Relaxed surfaces of La7Te6Pt2Rh2K (P-3m1)

Miller indices refer to the conventional cell with roughly a = 4.4 Å, c = 32.5 Å. A slab's termination, or an adsorbate's site, needn't be the most stable one. Unless it was free, the lattice is the bulk crystal's, which may come from another functional.

A (0001) slab with La3Te4 beyond the crystal's formula (1 K, 10 La, 2 Pt, 2 Rh and 10 Te atoms), relaxed in r2SCAN+D4:
25
Lattice="4.4332 0 0 -2.2166 3.8393 0 0 0 59.8731" pbc="T T F"
Te 0 0 7.857
La 0 2.56 9.573
Te 2.217 1.28 11.727
La 0 0 13.749
Te 0 2.56 15.649
La 2.217 1.28 17.558
Te 0 0 19.565
La 0 2.56 21.734
Pt 0 0 23.616
Rh 2.217 1.28 23.561
La 0 2.56 25.649
Te 2.217 1.28 27.579
K 0 0 29.937
Te 0 2.56 32.294
La 2.217 1.28 34.224
Pt 0 0 36.257
Rh 0 2.56 36.312
La 2.217 1.28 38.139
Te 0 0 40.308
La 0 2.56 42.315
Te 2.217 1.28 44.225
La 0 0 46.124
Te 0 2.56 48.146
La 2.217 1.28 50.3
Te 0 0 52.016

A (0001) slab (2 K, 14 La, 4 Pt, 4 Rh and 12 Te atoms), relaxed in r2SCAN+D4:
36
Lattice="4.4332 0 0 0 7.6786 0 0 0 48.1337" pbc="T T F"
K 0 0.011 8.186
Te 0 2.611 10.169
Te 2.217 6.349 10.176
La 2.217 1.299 12.084
La 0 5.103 12.131
Pt 0 0.002 14.141
Rh 0 2.559 14.2
Pt 2.217 3.84 14.153
Rh 2.217 6.401 14.199
La 2.217 1.278 16.034
La 0 5.124 16.043
Te 0 0.003 18.194
Te 2.217 3.839 18.194
La 0 2.562 20.179
La 2.217 6.399 20.179
Te 2.217 1.28 22.117
Te 0 5.12 22.117
La 2.217 3.841 24.065
La 0 7.677 24.068
Te 0 2.559 26.016
Te 2.217 6.398 26.017
La 2.217 1.277 27.955
La 0 5.119 27.954
Te 0 0 29.94
Te 2.217 3.836 29.94
La 0 2.561 32.1
La 2.217 6.394 32.091
Rh 2.217 1.281 33.934
Rh 0 5.117 33.935
Pt 2.217 3.838 33.992
Pt 0 7.678 33.981
La 0 2.54 36.05
La 2.217 6.415 36.003
Te 2.217 1.228 37.965
Te 0 5.169 37.958
K 2.217 3.829 39.948

A (0001) slab with LaTe2 beyond the crystal's formula (1 K, 8 La, 2 Pt, 2 Rh and 8 Te atoms), relaxed in r2SCAN+D4:
21
Lattice="4.4332 0 0 -2.2166 3.8393 0 0 0 52.0297" pbc="T T F"
Te 2.217 1.28 7.834
La 0 0 9.551
Te 0 2.56 11.693
La 2.217 1.28 13.685
Te 0 0 15.639
La 0 2.56 17.779
Rh 2.217 1.28 19.629
Pt 0 0 19.685
La 0 2.56 21.725
Te 2.217 1.28 23.659
K 0 0 26.015
Te 0 2.56 28.371
La 2.217 1.28 30.305
Pt 0 0 32.344
Rh 0 2.56 32.4
La 2.217 1.28 34.25
Te 0 0 36.39
La 0 2.56 38.344
Te 2.217 1.28 40.336
La 0 0 42.478
Te 0 2.56 44.196

A (0001) slab with KLa6Pt2Rh2Te6 beyond the crystal's formula (2 K, 13 La, 4 Pt, 4 Rh and 12 Te atoms), relaxed in r2SCAN+D4:
35
Lattice="4.4332 0 0 -2.2166 3.8393 0 0 0 76.7314" pbc="T T F"
Te 0 2.56 7.854
La 2.217 1.28 9.566
Te 0 0 11.728
La 0 2.56 13.9
Rh 2.217 1.28 15.731
Pt 0 0 15.789
La 0 2.56 17.809
Te 2.217 1.28 19.737
K 0 0 22.113
Te 0 2.56 24.469
La 2.217 1.28 26.405
Pt 0 0 28.438
Rh 0 2.56 28.493
La 2.217 1.28 30.336
Te 0 0 32.488
La 0 2.56 34.475
Te 2.217 1.28 36.415
La 0 0 38.366
Te 0 2.56 40.316
La 2.217 1.28 42.256
Te 0 0 44.243
La 0 2.56 46.396
Rh 2.217 1.28 48.239
Pt 0 0 48.293
La 0 2.56 50.327
Te 2.217 1.28 52.263
K 0 0 54.618
Te 0 2.56 56.994
La 2.217 1.28 58.923
Pt 0 0 60.943
Rh 0 2.56 61.001
La 2.217 1.28 62.831
Te 0 0 65.003
La 0 2.56 67.165
Te 2.217 1.28 68.878

A (0001) slab with K beyond the crystal's formula (2 K, 7 La, 2 Pt, 2 Rh and 6 Te atoms), relaxed in r2SCAN+D4:
19
Lattice="4.4332 0 0 -2.2166 3.8393 0 0 0 48.1337" pbc="T T F"
K 0 0 7.989
Te 0 2.56 10.135
La 2.217 1.28 12.165
Pt 0 0 14.145
Rh 0 2.56 14.178
La 2.217 1.28 16.057
Te 0 0 18.198
La 0 2.56 20.178
Te 2.217 1.28 22.116
La 0 0 24.067
Te 0 2.56 26.017
La 2.217 1.28 27.956
Te 0 0 29.936
La 0 2.56 32.077
Pt 0 0 33.988
Rh 2.217 1.28 33.956
La 0 2.56 35.969
Te 2.217 1.28 37.999
K 0 0 40.145
